Relaxed structures from a DFT study of S at the Σ5 (310)[001] symmetric tilt grain boundary in fcc Ag

They can include metastable forms and reference structures, such as a clean host or a free molecule. Learned potentials proposed many of the starting structures, and made any amorphous part.

A slab (Ag159S), relaxed in r2SCAN with the first 24 atoms held:
160
Lattice="8.2101 6.4907 0 -8.2101 6.4907 0 0 0 38.35" pbc="T T F"
Ag -5.134 4.865 18.027
Ag -1.029 4.865 18.027
Ag 3.076 4.865 18.027
Ag -1.029 11.356 18.027
Ag -7.186 6.85 18.503
Ag -3.081 6.85 18.503
Ag 1.024 6.85 18.503
Ag 5.129 6.85 18.503
Ag -1.029 2.144 19.806
Ag -3.081 4.26 19.82
Ag 1.024 4.26 19.82
Ag 5.129 4.26 19.82
Ag -5.134 8.636 19.806
Ag -1.029 8.635 19.806
Ag 3.076 8.635 19.806
Ag 1.024 10.751 19.82
Ag -7.186 6.856 21.146
Ag -3.081 6.855 21.146
Ag 1.024 6.855 21.146
Ag 5.129 6.855 21.146
Ag -5.134 4.872 21.617
Ag -1.029 4.872 21.617
Ag 3.076 4.873 21.617
Ag -1.029 11.363 21.617
S -1.031 11.036 5.577
Ag -1.032 8.69 6.439
Ag -1.031 2.398 6.461
Ag -5.169 8.778 6.47
Ag 3.106 8.778 6.471
Ag 5.072 4.228 6.948
Ag 1.076 10.72 6.947
Ag -3.106 4.242 7.044
Ag 1.043 4.243 7.043
Ag 7.177 6.208 7.52
Ag -1.032 6.147 7.592
Ag -5.141 6.158 7.61
Ag 3.079 6.158 7.608
Ag 1.007 1.591 8.243
Ag -3.088 8.052 8.234
Ag 1.025 8.051 8.233
Ag 5.139 8.081 8.243
Ag -1.032 3.598 8.947
Ag 3.113 3.595 8.915
Ag 3.033 10.085 8.916
Ag -1.031 10.051 8.953
Ag -3.092 5.522 9.591
Ag 1.03 5.522 9.591
Ag 5.143 5.522 9.554
Ag 1.004 12.013 9.553
Ag -1.032 0.96 10.172
Ag -5.147 7.473 10.214
Ag -1.032 7.464 10.199
Ag 3.084 7.473 10.214
Ag -3.092 2.919 10.861
Ag 1.031 2.92 10.859
Ag -3.087 9.404 10.859
Ag 1.024 9.405 10.858
Ag -5.144 4.864 11.516
Ag -1.029 4.863 11.515
Ag 3.084 4.864 11.516
Ag -1.031 11.356 11.511
Ag -7.196 6.814 12.164
Ag -3.084 6.816 12.162
Ag 1.023 6.816 12.164
Ag 5.134 6.815 12.166
Ag -1.03 2.269 12.791
Ag -5.136 8.761 12.814
Ag -1.031 8.758 12.811
Ag 3.076 8.762 12.815
Ag -3.082 4.216 13.466
Ag 1.024 4.215 13.468
Ag 5.131 4.213 13.462
Ag 1.019 10.703 13.462
Ag -5.135 6.165 14.106
Ag -1.029 6.163 14.105
Ag 3.078 6.167 14.107
Ag 7.182 6.167 14.106
Ag 1.021 1.626 14.766
Ag -3.083 8.114 14.769
Ag 1.025 8.114 14.767
Ag 5.132 8.118 14.765
Ag -1.029 3.57 15.412
Ag 3.077 3.574 15.417
Ag -1.03 10.066 15.416
Ag 3.074 10.065 15.418
Ag -3.082 5.496 16.047
Ag 1.023 5.497 16.046
Ag 5.126 5.496 16.043
Ag 1.024 11.988 16.044
Ag -1.03 1.008 16.701
Ag -5.135 7.499 16.701
Ag -1.029 7.499 16.698
Ag 3.077 7.501 16.702
Ag -3.083 2.916 17.393
Ag 1.023 2.916 17.393
Ag -3.08 9.405 17.392
Ag 1.021 9.406 17.393
Ag -3.083 2.924 22.244
Ag 1.022 2.924 22.246
Ag -3.086 9.414 22.245
Ag 1.027 9.415 22.244
Ag -1.03 1.015 22.939
Ag -5.136 7.508 22.937
Ag -1.029 7.511 22.932
Ag 3.078 7.508 22.937
Ag -3.081 5.503 23.606
Ag 1.024 5.504 23.608
Ag 5.129 5.501 23.605
Ag 1.025 11.992 23.604
Ag -1.027 3.579 24.23
Ag 3.075 3.581 24.232
Ag -1.027 10.071 24.225
Ag 3.079 10.07 24.234
Ag 1.023 1.632 24.871
Ag -3.083 8.128 24.866
Ag 1.027 8.128 24.866
Ag 5.131 8.123 24.872
Ag -5.137 6.177 25.538
Ag -1.03 6.182 25.531
Ag 3.079 6.177 25.537
Ag 7.181 6.172 25.539
Ag -3.081 4.223 26.189
Ag 1.019 4.223 26.189
Ag 5.129 4.226 26.19
Ag 1.018 10.717 26.188
Ag -1.032 2.269 26.835
Ag -5.139 8.771 26.832
Ag -1.032 8.775 26.826
Ag 3.075 8.77 26.832
Ag -7.2 6.822 27.491
Ag -3.088 6.827 27.477
Ag 1.022 6.828 27.477
Ag 5.134 6.822 27.491
Ag -5.136 4.888 28.14
Ag -1.033 4.885 28.129
Ag 3.069 4.888 28.141
Ag -1.034 11.389 28.157
Ag -3.076 2.945 28.771
Ag 1.009 2.943 28.771
Ag -3.088 9.45 28.773
Ag 1.021 9.451 28.774
Ag -5.136 7.492 29.398
Ag -1.033 7.475 29.39
Ag 3.068 7.493 29.398
Ag -1.034 0.958 29.495
Ag -3.081 5.463 30.119
Ag 1.014 5.464 30.119
Ag 5.17 5.497 30.149
Ag 0.973 11.988 30.149
Ag -1.034 10.036 30.709
Ag -1.034 3.551 30.755
Ag 3.104 3.583 30.755
Ag 3.038 10.073 30.758
Ag 1.047 1.658 31.276
Ag -3.076 8.124 31.299
Ag 1.009 8.124 31.301
Ag 5.096 8.149 31.276
Ag -5.127 6.232 31.861
Ag -1.033 6.219 31.874
Ag 3.06 6.232 31.86
